Relaxed structures from a DFT study of these cases:
- the reaction SiMe3(NHSiMe3) → hmds* + H* (by N-H scission, opening one of the surface's Si-O bonds; SiMe3(NHSiMe3) = hexamethyldisilazane) on methylated amorphous SiO2 (a model of SiOCH), with 2.8 Si-CH3 and 1.4 OH per nm²
- the reaction O-H* + SiMe3(NHSiMe3) → O-SiMe3* + SiMe3(NH2) (SiMe3(NHSiMe3) = hexamethyldisilazane) on methylated amorphous SiO2 (a model of SiOCH), with 2.8 Si-CH3 and 1.4 OH per nm²
- hexamethyldisilazane adsorbed on methylated amorphous SiO2 (a model of SiOCH), with 2.8 Si-CH3 and 1.4 OH per nm²

They can include metastable forms and reference structures, such as a clean host or a free molecule. Learned potentials proposed many of the starting structures, and made any amorphous part.

A slab (C7H28O56Si30), relaxed in r2SCAN+rVV10 with the first 34 atoms held:
121
Lattice="12.0481 0 0 -0.1842 12.0409 0 0 0 32.5" pbc="T T F"
H 6.495 8.504 6
H 1.397 2.37 6.221
H 5.891 4.253 6.189
H 11.44 11.547 6.236
O 0.269 11.59 6.618
O 0.771 2.226 6.933
O 8.161 3.645 7.092
H 10.634 4.226 7.212
Si 6.606 3.958 7.436
Si 6.571 8.685 7.449
Si 0.771 0.764 7.654
O 7.192 10.182 7.744
H 2.94 4.14 7.884
Si 9.444 3.98 8.027
O 5.941 2.668 8.148
O 7.549 7.546 8.092
O 5.076 8.57 8.086
O 2.237 0.405 8.21
O 6.488 5.182 8.481
O 9.145 0.083 8.704
O 11.695 0.874 8.784
O 9.067 5.368 8.81
O 3.884 10.753 8.875
O 9.703 2.679 8.951
Si 7.654 6.183 8.968
Si 7.948 10.878 9
Si 3.326 0.06 9.346
Si 10.2 1.178 9.301
Si 4.285 9.267 9.312
O 8.806 9.659 9.647
O 2.968 8.441 9.835
O 6.863 11.426 10.101
O 5.329 9.28 10.562
O 2.308 11.819 10.685
Si 3.016 4.298 9.331
O 3.011 5.893 9.471
O 4.473 1.164 9.662
Si 5.367 2.514 9.671
O 4.385 3.746 9.99
O 1.804 3.598 10.15
O 7.305 6.462 10.516
Si 2.848 7.024 10.582
O 6.534 2.624 10.815
O 10.326 1.088 10.903
Si 9.202 9.479 11.211
O 1.406 6.793 11.292
O 11.726 3.265 11.536
O 10.683 10.021 11.472
O 4.133 7.034 11.585
Si 1.298 3.317 11.665
O 9.018 7.966 11.719
Si 7.095 11.467 11.714
Si 10.467 2.336 11.923
O 9.04 3.158 11.864
Si 4.968 8.402 11.919
Si 7.582 2.41 12.038
Si 7.673 7.091 11.952
Si 2.003 0.295 12.131
O 7.939 0.845 12.063
O 8.177 10.349 12.096
O 1.963 1.929 12.212
O 0.313 11.831 12.327
O 6.408 7.964 12.517
O 1.686 4.575 12.643
O 5.865 11.27 12.744
Si 1.158 6.122 12.755
Si 11.432 10.604 12.777
O 3.977 9.251 12.869
O 8.001 5.965 13.037
O 0.272 9.356 13.289
O 2.733 11.618 13.26
O 10.761 1.823 13.411
O 11.699 6.126 13.364
O 7.087 2.752 13.546
H 9.221 3.892 13.749
O 1.931 7.172 13.743
O 10.391 11.237 13.865
Si 3.353 10.284 13.956
Si 1.135 8.48 14.346
Si 5.965 11.246 14.41
Si 10.34 0.698 14.493
O 9.173 4.285 14.631
Si 8.502 5.776 14.578
H 7.066 9.109 14.668
O 8.793 1.002 14.85
H 8.274 10.384 14.75
O 6.24 0.723 14.938
Si 7.396 1.857 14.914
Si 11.3 6.483 14.942
O 2.264 9.502 14.882
O 4.528 10.721 14.948
O 9.71 6.815 14.958
C 7.264 10.114 15.045
H 6.232 5.468 15.438
O 0.061 7.857 15.386
C 7.102 6.056 15.732
H 6.82 7.11 15.705
O 11.273 0.869 15.777
H 11.43 4.169 15.768
H 0.871 5.078 16.1
C 11.828 5.135 16.077
H 7.204 10.088 16.136
C 7.26 2.767 16.501
H 6.358 3.377 16.541
H 8.125 3.392 16.704
H 10.891 9.942 16.687
H 7.36 5.809 16.763
H 1.588 11.413 16.765
H 11.489 5.341 17.095
Si 11.572 0.26 17.29
H 1.853 1.065 17.262
H 7.179 2.012 17.288
H 9.459 10.753 17.327
C 10.542 10.65 17.442
C 1.366 0.108 17.463
H 9.796 1.588 18.379
H 11.328 2.466 18.377
H 10.727 10.202 18.422
C 10.875 1.481 18.512
H 1.462 11.836 18.472
H 11.057 1.166 19.542

A slab (C7H28O56Si30), relaxed in r2SCAN+rVV10 with the first 34 atoms held:
121
Lattice="12.0481 0 0 -0.1842 12.0409 0 0 0 32.5" pbc="T T F"
H 6.495 8.504 6
H 1.397 2.37 6.221
H 5.891 4.253 6.189
H 11.44 11.547 6.236
O 0.269 11.59 6.618
O 0.771 2.226 6.933
O 8.161 3.645 7.092
H 10.634 4.226 7.212
Si 6.606 3.958 7.436
Si 6.571 8.685 7.449
Si 0.771 0.764 7.654
O 7.192 10.182 7.744
H 2.94 4.14 7.884
Si 9.444 3.98 8.027
O 5.941 2.668 8.148
O 7.549 7.546 8.092
O 5.076 8.57 8.086
O 2.237 0.405 8.21
O 6.488 5.182 8.481
O 9.145 0.083 8.704
O 11.695 0.874 8.784
O 9.067 5.368 8.81
O 3.884 10.753 8.875
O 9.703 2.679 8.951
Si 7.654 6.183 8.968
Si 7.948 10.878 9
Si 3.326 0.06 9.346
Si 10.2 1.178 9.301
Si 4.285 9.267 9.312
O 8.806 9.659 9.647
O 2.968 8.441 9.835
O 6.863 11.426 10.101
O 5.329 9.28 10.562
O 2.308 11.819 10.685
Si 3.016 4.298 9.331
O 3.012 5.893 9.471
O 4.473 1.164 9.661
Si 5.367 2.514 9.671
O 4.385 3.746 9.99
O 1.803 3.599 10.15
O 7.306 6.462 10.517
Si 2.848 7.024 10.582
O 6.533 2.624 10.815
O 10.325 1.087 10.902
Si 9.203 9.479 11.211
O 1.407 6.794 11.293
O 11.726 3.265 11.535
O 10.684 10.021 11.473
O 4.133 7.034 11.586
Si 1.297 3.316 11.665
O 9.019 7.966 11.719
Si 7.095 11.467 11.715
Si 10.466 2.337 11.922
O 9.039 3.159 11.862
Si 4.968 8.403 11.919
Si 7.581 2.411 12.038
Si 7.673 7.091 11.952
Si 2.003 0.295 12.132
O 7.939 0.846 12.062
O 8.178 10.35 12.096
O 1.963 1.929 12.212
O 0.313 11.831 12.328
O 6.408 7.965 12.517
O 1.685 4.575 12.643
O 5.866 11.27 12.745
Si 1.157 6.121 12.756
Si 11.433 10.603 12.778
O 3.977 9.251 12.87
O 8 5.966 13.039
O 0.275 9.355 13.287
O 2.733 11.619 13.261
O 10.758 1.823 13.409
O 11.699 6.126 13.364
O 7.089 2.752 13.547
H 9.217 3.891 13.749
O 1.931 7.171 13.744
O 10.395 11.236 13.869
Si 3.354 10.285 13.957
Si 1.135 8.479 14.346
Si 5.967 11.245 14.411
Si 10.34 0.699 14.492
O 9.174 4.284 14.63
Si 8.503 5.776 14.579
H 7.059 9.106 14.683
H 8.275 10.375 14.743
O 8.793 0.997 14.85
O 6.239 0.723 14.939
Si 7.397 1.855 14.914
Si 11.301 6.483 14.942
O 2.265 9.501 14.882
O 4.529 10.721 14.95
O 9.711 6.813 14.961
C 7.265 10.113 15.048
H 6.23 5.477 15.441
O 0.062 7.858 15.386
C 7.107 6.055 15.738
H 6.834 7.112 15.722
O 11.276 0.878 15.773
H 11.415 4.173 15.784
H 0.876 5.062 16.074
C 11.834 5.136 16.076
H 7.215 10.099 16.14
C 7.263 2.765 16.501
H 6.367 3.384 16.536
H 8.133 3.382 16.707
H 1.572 11.341 16.704
H 7.367 5.795 16.764
H 10.844 9.98 16.77
H 1.928 1.003 17.134
H 11.522 5.356 17.1
Si 11.616 0.296 17.285
H 7.169 2.011 17.288
C 1.409 0.076 17.39
H 9.454 10.853 17.422
C 10.535 10.72 17.513
H 11.518 2.529 18.334
H 9.94 1.74 18.384
H 1.534 11.829 18.397
C 11.014 1.574 18.498
H 10.734 10.298 18.501
H 11.198 1.271 19.531

A slab (C4H20O56Si29), relaxed in r2SCAN+rVV10 with the first 34 atoms held:
109
Lattice="12.0481 0 0 -0.1842 12.0409 0 0 0 32.5" pbc="T T F"
H 6.495 8.504 6
H 1.397 2.37 6.221
H 5.891 4.253 6.189
H 11.44 11.547 6.236
O 0.269 11.591 6.618
O 0.771 2.226 6.933
O 8.161 3.645 7.092
H 10.633 4.226 7.212
Si 6.606 3.958 7.436
Si 6.571 8.685 7.449
Si 0.771 0.764 7.654
O 7.192 10.182 7.744
H 2.94 4.14 7.884
Si 9.444 3.98 8.027
O 5.941 2.668 8.148
O 7.549 7.546 8.092
O 5.076 8.57 8.086
O 2.237 0.405 8.21
O 6.488 5.182 8.481
O 9.145 0.083 8.704
O 11.695 0.874 8.784
O 9.067 5.368 8.81
O 3.884 10.753 8.875
O 9.703 2.679 8.951
Si 7.654 6.183 8.968
Si 7.948 10.878 9.001
Si 3.326 0.06 9.347
Si 10.2 1.178 9.301
Si 4.285 9.267 9.312
O 8.806 9.659 9.647
O 2.968 8.441 9.835
O 6.863 11.426 10.101
O 5.329 9.28 10.562
O 2.308 11.819 10.685
Si 3.015 4.297 9.331
O 3.012 5.892 9.469
O 4.473 1.163 9.662
Si 5.367 2.514 9.669
O 4.383 3.744 9.991
O 1.801 3.598 10.151
O 7.307 6.464 10.517
Si 2.849 7.023 10.58
O 6.539 2.626 10.806
O 10.324 1.086 10.904
Si 9.201 9.482 11.212
O 1.408 6.793 11.291
O 11.728 3.256 11.548
O 10.679 10.032 11.476
O 4.135 7.032 11.583
Si 1.299 3.315 11.668
O 9.02 7.97 11.72
Si 7.091 11.467 11.715
Si 10.467 2.329 11.932
O 9.041 3.152 11.876
Si 4.968 8.401 11.918
Si 7.577 2.413 12.037
Si 7.675 7.092 11.952
Si 2.008 0.295 12.132
O 7.931 0.847 12.065
O 8.178 10.354 12.098
O 1.969 1.929 12.216
O 0.318 11.832 12.338
O 6.409 7.966 12.517
O 1.688 4.574 12.644
O 5.861 11.264 12.742
Si 1.158 6.121 12.753
Si 11.436 10.603 12.781
O 3.973 9.248 12.866
O 8.004 5.967 13.037
O 0.273 9.351 13.284
O 2.737 11.62 13.263
O 10.763 1.806 13.419
O 11.7 6.127 13.359
O 7.063 2.762 13.534
O 1.933 7.172 13.741
H 9.205 3.891 13.75
O 10.415 11.236 13.893
Si 3.355 10.28 13.956
Si 1.134 8.476 14.345
Si 5.964 11.247 14.409
Si 10.309 0.694 14.505
O 9.151 4.277 14.634
Si 8.498 5.776 14.58
H 7.084 9.122 14.668
O 8.771 1.027 14.838
H 8.28 10.406 14.756
O 6.222 0.728 14.925
Si 7.367 1.873 14.908
Si 11.304 6.478 14.941
O 2.258 9.506 14.879
O 4.53 10.712 14.949
O 9.714 6.804 14.961
C 7.271 10.128 15.047
H 6.214 5.517 15.422
O 0.062 7.854 15.383
C 7.099 6.075 15.729
H 6.849 7.138 15.716
H 11.39 4.175 15.801
O 11.136 0.871 15.885
H 11.931 0.352 16.014
H 0.884 5.025 16.012
C 11.845 5.129 16.064
H 7.212 10.101 16.138
C 7.208 2.783 16.489
H 6.309 3.4 16.5
H 8.072 3.402 16.711
H 7.343 5.807 16.757
H 11.59 5.365 17.099
H 7.101 2.033 17.276

A slab (C10H39NO56Si31), relaxed in r2SCAN+rVV10 with the first 34 atoms held:
137
Lattice="12.0481 0 0 -0.1842 12.0409 0 0 0 32.5" pbc="T T F"
H 6.495 8.504 6
H 1.397 2.37 6.221
H 5.891 4.253 6.189
H 11.44 11.547 6.236
O 0.269 11.59 6.618
O 0.771 2.226 6.933
O 8.161 3.645 7.092
H 10.634 4.226 7.212
Si 6.606 3.958 7.436
Si 6.571 8.685 7.449
Si 0.771 0.764 7.654
O 7.192 10.182 7.744
H 2.94 4.14 7.884
Si 9.444 3.98 8.027
O 5.941 2.668 8.148
O 7.549 7.546 8.092
O 5.076 8.57 8.086
O 2.237 0.405 8.21
O 6.488 5.182 8.481
O 9.145 0.083 8.704
O 11.695 0.874 8.784
O 9.067 5.368 8.81
O 3.884 10.753 8.875
O 9.703 2.679 8.951
Si 7.654 6.183 8.968
Si 7.948 10.878 9.001
Si 3.326 0.06 9.347
Si 10.2 1.178 9.301
Si 4.285 9.267 9.312
O 8.806 9.659 9.647
O 2.968 8.441 9.835
O 6.863 11.426 10.101
O 5.329 9.28 10.562
O 2.308 11.819 10.685
Si 2.954 4.309 9.354
Si 5.331 2.532 9.65
O 2.858 5.892 9.581
O 4.454 1.176 9.652
O 4.349 3.767 9.971
O 1.763 3.578 10.185
O 7.285 6.47 10.504
Si 2.812 7.064 10.667
O 6.512 2.626 10.763
O 10.357 1.12 10.899
Si 9.266 9.463 11.216
O 1.428 6.948 11.518
O 11.641 3.386 11.567
O 4.15 7.036 11.605
O 10.762 9.909 11.632
Si 1.22 3.376 11.704
O 9.035 7.943 11.689
Si 7.141 11.456 11.709
Si 10.422 2.384 11.906
O 8.967 3.163 11.891
Si 7.687 7.083 11.934
Si 5.009 8.396 11.902
O 7.968 0.851 12.004
Si 7.508 2.386 12.006
O 8.247 10.36 12.079
Si 2.038 0.298 12.152
O 1.754 1.912 12.22
O 6.442 7.973 12.517
O 0.54 11.512 12.607
O 1.66 4.641 12.673
O 4.034 9.307 12.782
O 5.96 11.254 12.785
Si 1.105 6.197 12.939
O 7.984 5.923 12.985
Si 11.414 10.478 13.018
O 3.088 11.908 13.115
O 10.749 1.806 13.36
O 6.855 2.669 13.453
O 11.652 6.005 13.508
H 8.953 3.77 13.632
Si 3.504 10.474 13.762
O 11.903 9.211 13.931
O 10.292 11.298 13.874
O 1.722 7.26 14.037
O 2.207 9.886 14.441
Si 10.235 0.748 14.469
O 8.743 4.025 14.545
Si 8.297 5.604 14.55
Si 6.054 11.234 14.452
H 11.281 3.28 14.667
Si 1.207 8.674 14.705
H 7.162 9.116 14.748
O 8.706 1.131 14.785
H 8.365 10.395 14.771
Si 7.277 1.93 14.888
O 4.609 10.659 14.909
O 6.22 0.702 14.996
Si 11.129 5.727 15.065
O 9.623 6.37 15.071
C 7.365 10.13 15.099
H 5.957 5.507 15.238
H 3.957 7.188 15.317
C 11.403 3.955 15.5
H 6.66 7.095 15.521
C 6.851 6.022 15.589
O 11.13 0.847 15.809
H 2.937 5.842 15.843
H 10.384 9.894 15.82
H 0.38 3.888 15.877
H 1.157 11.834 15.981
H 11.306 1.735 16.133
C 3.518 6.699 16.187
H 7.34 10.129 16.191
H 10.717 3.681 16.306
O 11.922 6.373 16.296
H 6.123 3.447 16.426
H 0.158 7.31 16.429
N 1.15 8.596 16.433
C 7.015 2.822 16.476
H 7.01 5.781 16.64
H 7.856 3.434 16.788
H 4.337 6.326 16.808
C 10.572 9.858 16.889
C 1.225 11.51 17.018
H 4.12 9.727 17.08
H 6.829 2.059 17.234
Si 2.534 7.832 17.292
H 10.136 8.929 17.27
Si 0.331 9.905 17.335
H 2.282 11.395 17.265
H 10.049 10.698 17.352
H 0.994 0.264 17.641
C 3.736 9.126 17.906
H 4.583 8.605 18.364
H 1.065 6.198 18.458
C 1.953 6.773 18.721
H 3.325 9.8 18.657
H 2.752 6.061 18.948
C 0.355 9.595 19.182
H -0.133 8.657 19.448
H 1.751 7.336 19.631
H 11.811 10.405 19.622
H 1.337 9.622 19.652
